Relaxed surfaces of InSb (P63mc)

Miller indices refer to the conventional cell with roughly a = 4.6 Å, c = 15.2 Å. A slab's termination, or an adsorbate's site, needn't be the most stable one. Unless it was free, the lattice is the bulk crystal's, which may come from another functional.

A (11-20) slab (20 In and 20 Sb atoms), relaxed in r2SCAN:
40
Lattice="8.0172 0 0 0 15.1838 0 0 0 23.5974" pbc="T T F"
Sb 3.781 2.917 6.886
Sb 6.782 6.62 6.944
Sb 4.236 10.508 6.886
Sb 1.235 14.212 6.944
In 3.651 0.24 7.7
In 4.366 7.832 7.7
In 6.197 4.007 7.765
In 1.82 11.599 7.765
In 2.704 3.717 9.407
In 7.925 7.478 9.401
In 5.313 11.309 9.407
In 0.092 15.07 9.401
Sb 0.015 2.742 9.487
Sb 2.611 6.574 9.495
Sb 8.002 10.334 9.487
Sb 5.406 14.166 9.495
Sb 3.971 2.775 11.799
In 6.673 3.687 11.799
Sb 6.674 6.559 11.799
In 3.991 7.519 11.799
Sb 4.046 10.367 11.799
In 1.344 11.279 11.799
Sb 1.343 14.151 11.799
In 4.026 15.111 11.799
Sb 0.015 2.742 14.11
Sb 2.611 6.574 14.102
Sb 8.002 10.334 14.11
Sb 5.406 14.166 14.102
In 2.704 3.717 14.19
In 7.925 7.478 14.196
In 5.313 11.309 14.19
In 0.092 15.07 14.196
In 6.197 4.007 15.832
In 1.82 11.599 15.832
In 3.651 0.24 15.897
In 4.366 7.832 15.897
Sb 3.781 2.917 16.712
Sb 6.782 6.62 16.653
Sb 4.236 10.508 16.712
Sb 1.235 14.212 16.653

A (21-30) slab (28 In and 28 Sb atoms), relaxed in r2SCAN:
56
Lattice="12.2464 0 0 0 15.1838 0 0 0 24.4407" pbc="T T F"
Sb 0.771 14.25 6.973
Sb 3.32 2.897 7.381
Sb 3.814 10.51 7.455
In 1.325 11.69 7.863
Sb 6.254 6.586 7.978
In 3.032 0.222 8.141
In 3.766 7.845 8.279
Sb 8.707 14.301 8.339
In 5.507 3.976 8.714
Sb 11.246 2.868 8.76
In 11.326 0.036 9.111
Sb 11.376 10.393 9.122
In 8.882 11.745 9.34
In 1.61 3.504 9.613
Sb 1.768 6.438 9.679
In 11.541 7.706 9.856
In 4.378 11.298 10.148
Sb 4.44 14.159 10.239
In 7.126 15.103 10.543
In 6.932 7.437 10.595
Sb 7.046 2.763 10.742
Sb 6.978 10.302 10.808
In 9.786 3.623 11.017
Sb 9.532 6.489 11.329
In 0.025 11.334 11.73
Sb 12.211 14.199 11.665
Sb 2.588 2.757 12.213
In 2.639 7.493 12.215
Sb 2.66 10.349 12.228
In 2.609 15.085 12.226
In 5.224 3.742 12.71
Sb 5.284 6.608 12.776
Sb 7.963 14.081 13.112
In 7.709 11.215 13.424
Sb 10.517 2.71 13.632
Sb 10.449 10.355 13.699
In 10.563 15.029 13.846
In 10.369 7.511 13.898
Sb 0.809 6.567 14.201
In 0.87 3.706 14.293
In 5.954 0.115 14.584
In 3.639 11.095 14.828
Sb 3.48 14.03 14.762
In 8.613 4.154 15.101
Sb 6.119 2.801 15.319
In 6.169 7.628 15.33
Sb 6.248 10.46 15.681
In 11.988 11.568 15.727
Sb 8.788 6.709 16.101
In 1.482 0.253 16.162
In 2.217 7.814 16.3
Sb 11.241 14.178 16.462
In 3.923 4.098 16.578
Sb 1.434 2.918 16.986
Sb 1.928 10.489 17.06
Sb 4.478 6.658 17.468

A (10-10) slab (12 In and 12 Sb atoms), relaxed in r2SCAN:
24
Lattice="4.6287 0 0 0 15.1838 0 0 0 25.0295" pbc="T T F"
Sb 0 14.392 6.837
In 0 11.874 7.832
Sb 2.314 2.902 8.114
In 2.314 0.068 8.315
Sb 2.314 10.427 8.551
In 2.314 7.721 9.205
In 0 3.329 9.653
Sb 0 6.345 9.912
Sb 2.314 14.232 11.05
In 2.314 11.394 11.318
Sb 0 2.753 12.456
In 0 15.089 12.451
In 0 7.497 12.579
Sb 0 10.345 12.573
In 2.314 3.802 13.711
Sb 2.314 6.64 13.979
Sb 0 13.937 15.118
In 0 10.921 15.376
In 2.314 0.129 15.824
Sb 2.314 2.835 16.478
In 2.314 7.66 16.715
Sb 2.314 10.494 16.916
In 0 4.282 17.198
Sb 0 6.8 18.193

A (10-16) slab (40 In and 40 Sb atoms), relaxed in r2SCAN with the first 24 atoms held:
80
Lattice="9.2574 0 0 0 28.4433 0 0 0 23.8836" pbc="T T F"
In 0 10.597 10.023
In 4.629 10.597 10.023
Sb 2.314 15.509 10.294
Sb 6.943 15.509 10.294
In 2.314 22.559 11.45
In 6.943 22.559 11.45
Sb 0 27.471 11.721
Sb 4.629 27.471 11.721
In 2.314 0.665 11.812
In 6.943 0.665 11.812
In 0 14.887 11.812
In 4.629 14.887 11.812
Sb 0 5.568 12.069
Sb 4.629 5.568 12.069
Sb 2.314 19.79 12.069
Sb 6.943 19.79 12.069
In 2.314 7.208 12.163
In 6.943 7.208 12.163
Sb 0 12.119 12.434
Sb 4.629 12.119 12.434
In 0 19.17 13.59
In 4.629 19.17 13.59
Sb 2.314 24.081 13.86
Sb 6.943 24.081 13.86
Sb 4.634 5.636 7.134
Sb 9.256 5.585 7.164
Sb 4.638 12.053 7.548
Sb 2.337 26.242 7.534
Sb 6.931 26.233 7.539
Sb 9.256 12.064 7.575
In 1.431 0.38 7.902
In 7.83 0.372 7.914
Sb 4.66 18.578 7.888
Sb 9.248 18.551 7.88
In 2.301 6.924 8.033
In 6.96 6.922 8.047
In 0.928 21.146 8.184
In 3.796 21.188 8.251
In 2.328 13.382 8.44
In 6.937 13.386 8.464
In 0.011 25.916 9.211
In 4.631 26.105 9.193
In 2.324 18.29 9.541
In 6.955 18.409 9.54
Sb 2.333 2.454 9.594
Sb 6.931 2.458 9.601
In 0.006 4.087 9.62
In 4.629 4.133 9.557
Sb 9.237 23.152 9.934
Sb 4.649 23.258 9.949
Sb 2.314 8.965 9.956
Sb 6.944 8.972 9.978
In 6.889 11.538 14.038
In 2.356 11.722 14.012
In 4.631 25.742 14.02
In 9.255 25.748 14.029
Sb 2.31 2.132 14.182
Sb 6.947 2.318 14.248
Sb 4.642 16.43 14.182
Sb 0.009 16.272 14.328
In 0.097 3.873 14.392
In 4.532 3.859 14.387
Sb 2.311 8.91 14.479
Sb 6.945 8.649 14.677
In 2.427 15.148 15.295
In 6.854 15.108 15.261
In 2.319 21.773 15.459
In 6.939 21.773 15.461
In 0.143 7.502 15.55
In 4.485 7.514 15.556
In 6.944 0.008 15.852
In 2.313 28.343 15.884
Sb 0.001 20.361 16.209
Sb 4.629 20.359 16.216
Sb 3.184 12.786 16.573
Sb 6.092 12.757 16.556
Sb 4.659 26.982 16.599
Sb 9.226 26.985 16.611
Sb 0.866 5.168 16.876
Sb 3.769 5.169 16.865
